Relaxed crystal structures

Sc3CS2 (C2/m), relaxed in r2SCAN:
{"group": "C2/m", "cell": {"a": 6.132, "b": 10.614, "c": 6.268, "beta": 109.12}, "sites": [["C", "4g", 0, 0.1672, 0], ["S", "2b", 0, 0.5, 0], ["S", "2c", 0, 0, 0.5], ["S", "4h", 0, 0.6606, 0.5], ["Sc", "4i", 0.2111, 0, 0.2153], ["Sc", "8j", 0.2534, 0.3194, 0.2175]]}

Sc3H2S2 (R-3m), relaxed in r2SCAN:
{"group": "R-3m", "cell": {"a": 3.521, "c": 27.537}, "sites": [["Sc", "3b", 0, 0, 0.5], ["Sc", "6c", 0, 0, 0.3797], ["S", "6c", 0, 0, 0.1076], ["H", "6c", 0, 0, 0.306]]}

Sc5C2S3 (R-3m), relaxed in r2SCAN:
{"group": "R-3m", "cell": {"a": 3.486, "c": 44.863}, "sites": [["S", "3a", 0, 0, 0], ["Sc", "6c", 0, 0, 0.2953], ["C", "6c", 0, 0, 0.3991], ["Sc", "6c", 0, 0, 0.0917], ["S", "6c", 0, 0, 0.2017], ["Sc", "3b", 0, 0, 0.5]]}

Sc8C3S5 (R-3m), relaxed in r2SCAN:
{"group": "R-3m", "cell": {"a": 7.036, "c": 17.737}, "sites": [["S", "3a", 0, 0, 0], ["C", "9e", 0.5, 0, 0], ["S", "3b", 0, 0, 0.5], ["S", "9d", 0.5, 0, 0.5], ["Sc", "6c", 0, 0, 0.2631], ["Sc", "18h", 0.4888, 0.5112, 0.2615]]}

Sc12C5S7 (P-31m), relaxed in r2SCAN:
{"group": "P-31m", "cell": {"a": 6.037, "c": 11.97}, "sites": [["S", "1a", 0, 0, 0], ["C", "2c", "1/3", "2/3", 0], ["C", "1b", 0, 0, 0.5], ["C", "2d", "1/3", "2/3", 0.5], ["Sc", "6k", 0.3605, 0, 0.1087], ["Sc", "6k", 0.3336, 0, 0.3996], ["S", "6k", 0.6722, 0, 0.2508]]}

Sc12C5S7 (C2/m), relaxed in r2SCAN:
{"group": "C2/m", "cell": {"a": 6.05, "b": 10.481, "c": 12.009, "beta": 99.67}, "sites": [["C", "4g", 0, 0.1666, 0], ["S", "2b", 0, 0.5, 0], ["C", "2c", 0, 0, 0.5], ["C", "4h", 0, 0.3328, 0.5], ["Sc", "4i", 0.8974, 0, 0.1103], ["Sc", "8j", 0.8565, 0.3198, 0.1103], ["S", "4i", 0.2568, 0, 0.2512], ["S", "8j", 0.2472, 0.3366, 0.2511], ["Sc", "4i", 0.6333, 0, 0.3989], ["Sc", "8j", 0.6324, 0.3332, 0.3977]]}

Sc12C5S7 (P2/m), relaxed in r2SCAN:
{"group": "P2/m", "cell": {"a": 6.049, "b": 10.496, "c": 6.25, "beta": 108.88}, "sites": [["S", "1b", 0, 0.5, 0], ["C", "1d", 0.5, 0, 0], ["C", "2i", 0, 0.1667, 0], ["C", "2j", 0.5, 0.3335, 0], ["S", "1c", 0, 0, 0.5], ["S", "1h", 0.5, 0.5, 0.5], ["S", "2k", 0, 0.3336, 0.5], ["S", "2l", 0.5, 0.1604, 0.5], ["Sc", "2m", 0.2353, 0, 0.205], ["Sc", "2n", 0.7122, 0.5, 0.2182], ["Sc", "4o", 0.2492, 0.3162, 0.2167], ["Sc", "4o", 0.7382, 0.8364, 0.2084]]}
